Relaxed point defects in Al8Sb2Te9 (P21)

Each is one defect in a periodic cell, named by the atoms that it adds and removes. Nearby atoms may have rearranged, and its site needn't be the most stable one. Unless it was free, the lattice is the bulk crystal's, which may come from another functional.

Sb in place of one Te atom (Al64Sb17Te71, charge -1), relaxed in r2SCAN+rVV10:
152
Lattice="0.6552 13.9498 -11.2077 -0.6552 13.9498 11.2077 14.5027 0 11.214" pbc="T T T"
Te 2.004 13.132 -8.47
Al 1.557 13.893 -5.979
Sb 1.548 16.557 -5.982
Sb 1.54 9.563 -5.946
Te 5.638 16.469 -4.939
Te 3.432 13.126 -4.275
Al 3.27 17.404 -4.159
Al 3.262 10.467 -4.148
Al 9.613 13.937 -3.849
Sb 7.144 13.193 -3.382
Al 7.362 10.578 -3.184
Te 11.417 13.15 -2.059
Al 2.505 14.097 -1.955
Al 2.506 21.057 -1.958
Al 2.511 7.126 -1.943
Te 2.613 9.696 -1.81
Te 2.609 16.662 -1.806
Te 0.343 6.027 -1.099
Te 0.338 13.001 -1.102
Te 0.338 19.97 -1.101
Al 6.733 13.952 -0.897
Te 6.58 9.654 -0.82
Te 6.57 16.628 -0.814
Te 4.319 6.029 -0.225
Te 4.323 12.988 -0.228
Te 4.324 19.954 -0.231
Te 10.829 16.493 0.239
Te 8.583 13.142 0.822
Te 8.58 20.109 0.823
Al 8.428 10.465 0.9
Al 8.418 17.434 0.901
Te 12.539 13.175 1.8
Sb 3.79 2.754 1.898
Al 12.655 10.611 1.952
Al 12.657 17.581 1.965
Te 3.744 9.653 2.063
Te 3.736 16.631 2.058
Al 3.761 20.943 2.149
Te 3.743 23.597 2.072
Al 3.76 6.981 2.183
Al 3.759 13.969 2.153
Al 1.401 3.447 2.747
Te 1.318 6.166 2.742
Te 1.32 13.139 2.739
Te 1.322 20.115 2.741
Al 1.302 10.447 2.81
Al 1.287 17.426 2.799
Al 1.3 24.417 2.808
Al 7.778 7.081 3.181
Al 7.796 14.057 3.187
Al 7.797 21.03 3.186
Sb 8.016 9.697 3.378
Sb 8.009 16.672 3.385
Sb 8.008 23.64 3.38
Al 5.476 3.437 3.775
Al 5.546 10.438 3.846
Al 5.542 17.418 3.845
Al 5.548 24.413 3.847
Te 5.448 6.151 4.017
Te 5.436 13.122 4
Te 5.434 20.098 3.999
Te 5.424 27.069 3.977
Al 11.898 6.97 4.145
Al 11.904 13.954 4.14
Al 11.898 20.93 4.15
Te 11.73 9.633 4.278
Te 11.716 16.615 4.292
Te 9.531 6.014 4.933
Te 9.54 12.986 4.937
Te 9.537 19.954 4.94
Al 0.895 6.891 5.243
Sb 0.883 9.563 5.272
Al 0.889 13.875 5.255
Sb 0.882 16.544 5.259
Al 0.89 20.848 5.258
Sb 13.622 6.075 5.945
Sb 13.634 13.065 5.939
Sb 13.624 20.026 5.944
Al 13.62 10.398 5.955
Al 13.635 17.353 5.952
Te 4.971 9.485 6.277
Te 4.973 16.471 6.273
Te 4.969 23.439 6.273
Te 2.775 6.13 6.933
Te 2.775 13.118 6.933
Te 2.775 20.089 6.939
Al 2.608 10.456 7.069
Al 2.603 17.424 7.067
Te 9.065 2.672 7.219
Te 9.067 9.646 7.214
Te 9.077 16.619 7.2
Te 9.068 23.591 7.213
Al 8.96 6.964 7.365
Al 8.959 13.941 7.365
Al 8.955 20.909 7.366
Sb 6.496 6.208 7.834
Sb 6.499 13.188 7.836
Sb 6.494 20.154 7.838
Al 6.692 3.59 8.021
Al 6.703 10.575 8.028
Al 6.718 17.537 8.033
Al 13.209 6.968 8.404
Al 13.205 13.946 8.397
Al 13.202 20.912 8.4
Te 13.194 2.687 8.484
Te 13.182 9.658 8.47
Te 13.177 16.632 8.472
Te 13.181 23.604 8.475
Al 10.749 3.509 9.062
Al 10.745 10.496 9.057
Al 10.74 17.459 9.059
Al 10.744 24.439 9.059
Te 10.762 6.173 9.153
Te 10.76 13.155 9.158
Te 10.756 20.123 9.155
Al 1.871 14.081 9.276
Te 1.957 9.674 9.404
Te 1.951 16.655 9.398
Te -0.313 12.997 10.108
Al 6.077 6.975 10.313
Al 6.043 13.946 10.318
Al 6.068 20.924 10.318
Te 5.921 9.649 10.392
Te 5.906 16.628 10.383
Te 3.662 12.951 10.98
Te 10.173 9.516 11.436
Te 10.168 16.483 11.438
Te 10.181 23.452 11.438
Te 7.918 13.15 12.025
Te 7.921 20.104 12.027
Al 7.763 10.478 12.111
Al 7.745 17.422 12.129
Te 14.141 2.546 12.315
Te 14.158 9.516 12.311
Te 14.151 16.484 12.3
Te 14.16 23.451 12.319
Te 11.864 6.199 13.02
Te 11.885 13.176 13.015
Te 11.89 20.145 13.015
Al 11.995 10.61 13.161
Al 11.986 17.576 13.159
Al 3.11 14.096 13.344
Al 7.117 14.073 14.395
Sb 7.352 16.682 14.615
Al 11.234 13.949 15.352
Te 11.067 9.646 15.491
Te 11.066 16.613 15.49
Te 8.874 12.979 16.14
Al 12.962 10.393 17.169
Sb 12.962 13.061 17.153
Al 12.958 17.356 17.169
Al 12.558 13.946 19.616
